Relaxed structures from a DFT study of Al vacancy in RuAl (Pm-3m)

They can include metastable forms and reference structures, such as a clean host or a free molecule. Learned potentials proposed many of the starting structures, and made any amorphous part.

A periodic cell (Al53Ru54), relaxed in r2SCAN:
107
Lattice="8.9491 8.9491 0 8.9491 0 8.9491 8.9491 -8.9491 0" pbc="T T T"
Ru 5.999 -5.977 -0.001
Ru 8.965 -5.975 0.015
Ru 5.968 -2.981 0
Ru 8.95 -2.994 0
Ru 2.972 -2.949 -0.001
Ru 2.974 0.016 0.015
Ru 5.954 0.001 0
Ru 8.952 0.003 0.002
Ru 11.936 0.003 0.002
Ru 14.915 0.001 0
Ru 8.952 2.987 0.002
Ru 5.979 5.98 0.001
Ru 8.95 5.967 0
Ru 10.31 -7.587 1.36
Al 7.447 -4.462 1.499
Al 10.443 -4.464 1.493
Al 13.422 -4.476 1.488
Al 4.486 -1.501 1.499
Al 7.462 -1.486 1.487
Al 10.44 -1.489 1.49
Al 13.425 -1.496 1.501
Al 16.4 -1.498 1.489
Al 4.484 1.494 1.493
Al 7.46 1.491 1.49
Al 10.44 1.492 1.49
Al 13.429 1.5 1.499
Al 16.412 1.488 1.487
Al 7.453 4.476 1.501
Al 10.449 4.481 1.499
Al 13.424 4.475 1.48
Al 10.436 7.463 1.486
Ru 11.867 -6.031 2.917
Ru 14.902 -5.965 2.982
Ru 8.948 -2.985 2.982
Ru 11.932 -2.996 2.982
Ru 14.908 -2.99 2.987
Ru 17.898 -2.949 2.971
Ru 5.963 -0.001 2.982
Ru 8.952 0.003 2.986
Ru 11.933 0 2.983
Ru 14.948 0.001 2.971
Ru 17.914 0.016 2.973
Ru 8.948 2.984 2.983
Ru 11.937 2.988 2.987
Ru 14.924 2.991 2.989
Ru 17.886 2.991 2.99
Ru 11.939 5.975 2.989
Ru 14.915 5.967 2.985
Ru 11.94 8.938 2.99
Al 13.422 -7.46 4.472
Al 10.438 -4.476 4.472
Al 13.409 -4.488 4.459
Al 16.421 -4.477 4.47
Al 7.457 -1.491 4.474
Al 10.451 -1.496 4.475
Al 13.42 -1.476 4.47
Al 16.387 -1.511 4.494
Al 19.399 -1.501 4.485
Al 7.453 1.502 4.475
Al 10.449 1.5 4.48
Al 13.423 1.481 4.473
Al 16.396 1.501 4.485
Al 19.392 1.494 4.483
Al 10.43 4.475 4.473
Al 13.424 4.475 4.473
Al 16.404 4.492 4.491
Al 13.44 7.456 4.49
Ru 11.932 -5.965 5.952
Ru 14.908 -5.96 5.958
Ru 17.898 -5.977 5.998
Ru 8.951 -2.969 5.979
Ru 11.937 -2.99 5.958
Ru 14.905 -2.993 5.955
Ru 17.899 -2.981 5.967
Ru 5.979 0.002 5.979
Ru 8.95 0.001 5.966
Ru 11.921 0.001 5.998
Ru 14.917 0.001 5.967
Ru 17.899 0.001 5.953
Ru 20.881 -0.001 5.962
Ru 11.939 2.991 5.974
Ru 14.915 2.987 5.965
Ru 17.897 2.984 5.962
Ru 11.935 5.967 5.965
Ru 14.917 5.969 5.967
Al 16.4 -7.459 7.45
Al 16.387 -4.454 7.436
Al 19.399 -4.463 7.446
Al 13.444 -1.511 7.436
Al 13.435 1.501 7.446
Al 13.42 -4.477 7.471
Al 10.439 -1.498 7.45
Al 16.41 -1.487 7.46
Al 19.386 -1.486 7.461
Al 22.373 -1.492 7.456
Al 10.437 1.488 7.462
Al 16.411 1.488 7.461
Al 19.389 1.491 7.459
Al 22.374 1.502 7.452
Al 13.44 4.492 7.454
Al 16.406 4.475 7.456
Al 19.4 4.477 7.452
Al 16.41 7.461 7.46
Ru 20.881 -2.986 8.947
Ru 11.94 2.991 8.936
Ru 14.912 2.984 8.947
Ru 20.882 2.984 8.947

A periodic cell (Al53Ru54), relaxed in r2SCAN:
107
Lattice="8.9491 8.9491 0 8.9491 0 8.9491 8.9491 -8.9491 0" pbc="T T T"
Ru 9.001 -8.896 0.051
Ru 9.002 -6.019 0.053
Ru 11.879 -6.018 0.052
Ru 2.931 0.053 0.052
Al 7.46 -4.476 1.491
Al 13.421 -4.477 1.491
Al 10.441 -4.44 1.491
Al 4.472 -1.488 1.491
Al 7.458 -1.491 1.491
Al 10.441 -1.489 1.491
Al 13.423 -1.491 1.491
Al 16.41 -1.488 1.491
Al 4.509 1.492 1.491
Al 7.46 1.492 1.491
Al 10.441 1.492 1.491
Al 13.422 1.492 1.491
Al 16.373 1.492 1.491
Al 7.458 4.474 1.491
Al 10.441 4.473 1.491
Al 13.423 4.475 1.491
Al 10.441 7.424 1.491
Ru 11.879 -8.896 2.93
Ru 9.002 -6.018 2.93
Ru 11.88 -6.018 2.93
Ru 17.951 0.053 2.93
Ru 14.91 -5.962 2.986
Ru 8.946 -2.988 2.986
Ru 11.936 -2.988 2.986
Ru 14.915 -2.982 2.987
Ru 17.895 -2.977 2.986
Ru 5.961 -0.002 2.986
Ru 8.946 -0.003 2.986
Ru 11.936 -0.003 2.986
Ru 14.921 -0.003 2.986
Ru 8.946 2.987 2.986
Ru 11.936 2.987 2.986
Ru 14.921 2.987 2.986
Ru 11.935 5.972 2.986
Ru 14.915 5.967 2.987
Al 13.421 -7.457 4.471
Al 10.441 -4.477 4.471
Al 13.403 -4.495 4.453
Al 16.405 -4.472 4.476
Al 7.456 -1.493 4.476
Al 10.441 -1.491 4.474
Al 13.425 -1.493 4.476
Al 16.428 -1.47 4.453
Al 19.39 -1.489 4.472
Al 7.458 1.492 4.474
Al 10.441 1.492 4.472
Al 13.423 1.492 4.474
Al 16.41 1.492 4.471
Al 19.39 1.492 4.508
Al 10.441 4.475 4.474
Al 13.425 4.477 4.476
Al 16.428 4.454 4.453
Al 13.403 7.479 4.453
Ru 11.935 -5.962 5.96
Ru 14.915 -5.961 5.966
Ru 17.895 -5.962 5.971
Ru 11.937 -2.982 5.966
Ru 14.915 -2.982 5.966
Ru 17.894 -2.983 5.966
Ru 8.946 -0.003 5.971
Ru 11.935 -0.003 5.971
Ru 14.915 -0.004 5.966
Ru 17.895 -0.003 5.96
Ru 20.884 -0.003 5.96
Ru 11.935 2.987 5.971
Ru 14.915 2.988 5.966
Ru 17.895 2.987 5.96
Ru 11.937 5.967 5.966
Ru 14.915 5.967 5.965
Ru 17.894 5.966 5.966
Ru 14.915 8.945 5.965
Al 10.441 1.492 7.423
Al 16.409 -7.457 7.46
Al 13.425 -4.473 7.456
Al 16.428 -4.495 7.478
Al 19.39 -4.477 7.46
Al 10.441 -1.488 7.46
Al 13.403 -1.47 7.478
Al 16.405 -1.492 7.456
Al 19.39 -1.49 7.458
Al 22.374 -1.493 7.456
Al 13.421 1.492 7.46
Al 16.407 1.492 7.458
Al 19.39 1.492 7.459
Al 22.373 1.492 7.458
Al 13.403 4.454 7.478
Al 16.405 4.477 7.456
Al 19.39 4.474 7.458
Al 16.427 7.479 7.478
Ru 14.921 -5.963 8.946
Ru 11.935 -2.977 8.946
Ru 14.915 -2.982 8.944
Ru 17.895 -2.988 8.946
Ru 20.884 -2.988 8.946
Ru 14.909 -0.003 8.946
Ru 17.895 -0.003 8.945
Ru 20.885 -0.003 8.945
Ru 23.87 -0.003 8.945
Ru 14.91 2.987 8.946
Ru 17.895 2.987 8.945
Ru 20.885 2.987 8.945
Ru 14.915 5.967 8.944
Ru 17.895 5.972 8.945

A periodic cell (Al53Ru54), relaxed in r2SCAN:
107
Lattice="8.9491 8.9491 0 8.9491 0 8.9491 8.9491 -8.9491 0" pbc="T T T"
Ru 14.901 -2.978 0
Ru 11.948 -0.004 0
Ru 14.977 -0.008 0.01
Ru 11.934 2.981 0
Ru 14.894 2.99 0
Ru 10.295 -7.331 1.345
Al 7.447 -4.452 1.5
Al 10.422 -4.493 1.471
Al 13.432 -4.475 1.492
Al 4.474 -1.484 1.484
Al 7.447 -1.484 1.499
Al 10.448 -1.488 1.497
Al 13.408 -1.508 1.5
Al 4.482 1.483 1.482
Al 7.459 1.485 1.487
Al 10.438 1.487 1.488
Al 13.42 1.48 1.498
Al 16.422 1.566 1.473
Al 7.464 4.483 1.482
Al 10.436 4.488 1.485
Al 13.4 4.496 1.516
Al 16.319 -1.583 1.576
Al 10.512 7.381 1.562
Ru 11.868 -8.884 2.918
Ru 17.885 -0.008 2.919
Ru 11.903 -5.985 2.952
Ru 14.911 -5.969 2.984
Ru 5.959 -2.969 2.987
Ru 8.948 -3.014 2.964
Ru 11.93 -3.007 2.98
Ru 14.886 -3.009 3.009
Ru 17.895 -2.978 2.994
Ru 5.953 0.001 2.994
Ru 8.951 -0.004 2.997
Ru 11.934 -0.005 2.984
Ru 14.928 0.005 2.968
Ru 8.95 2.981 2.983
Ru 11.931 2.981 2.98
Ru 14.937 2.99 2.959
Ru 17.896 2.99 3.001
Ru 11.959 5.975 3.009
Al 10.467 4.496 4.449
Al 13.423 -7.457 4.472
Al 10.443 -4.475 4.482
Al 13.423 -4.497 4.472
Al 16.403 -4.475 4.463
Al 7.462 -1.484 4.473
Al 10.451 -1.508 4.458
Al 13.423 -1.478 4.472
Al 16.395 -1.508 4.487
Al 19.384 -1.484 4.472
Al 7.465 1.483 4.464
Al 10.449 1.48 4.469
Al 13.423 1.496 4.472
Al 16.397 1.48 4.476
Al 19.381 1.483 4.481
Al 13.423 4.45 4.472
Al 16.379 4.496 4.496
Al 13.423 7.493 4.472
Ru 11.96 -3.009 5.936
Ru 17.895 -0.004 5.948
Ru 8.95 2.99 5.944
Ru 14.886 5.975 5.936
Ru 14.977 -8.884 6.027
Ru 11.935 -5.969 5.961
Ru 14.943 -5.985 5.992
Ru 8.95 -2.978 5.951
Ru 14.915 -3.007 5.965
Ru 17.898 -3.014 5.981
Ru 8.961 -0.008 6.026
Ru 11.918 0.005 5.977
Ru 14.912 -0.005 5.961
Ru 20.893 0.001 5.951
Ru 11.909 2.99 5.986
Ru 14.915 2.981 5.964
Ru 17.896 2.981 5.962
Ru 11.938 5.98 5.957
Al 19.399 -4.452 7.445
Al 10.527 -1.583 7.369
Al 13.438 -1.508 7.445
Al 16.398 -1.488 7.448
Al 19.399 -1.484 7.446
Al 13.426 1.48 7.446
Al 13.446 4.496 7.429
Al 16.333 7.381 7.383
Al 13.414 -4.475 7.452
Al 16.424 -4.493 7.474
Al 22.372 -1.484 7.46
Al 16.408 1.487 7.457
Al 19.387 1.485 7.457
Al 22.364 1.483 7.463
Al 10.423 1.566 7.472
Al 16.41 4.488 7.46
Al 19.382 4.483 7.463
Ru 16.55 -7.331 7.6
Ru 11.944 -2.978 8.945
Ru 14.931 -3.014 8.947
Ru 17.897 -2.967 8.947
Ru 20.863 -3.014 8.946
Ru 11.869 -0.007 8.935
Ru 14.898 -0.004 8.945
Ru 17.897 -0.003 8.947
Ru 11.952 2.99 8.945
Ru 14.912 2.981 8.945
Ru 17.897 2.991 8.947
Ru 17.897 6.09 8.947
Al 17.897 8.838 8.947
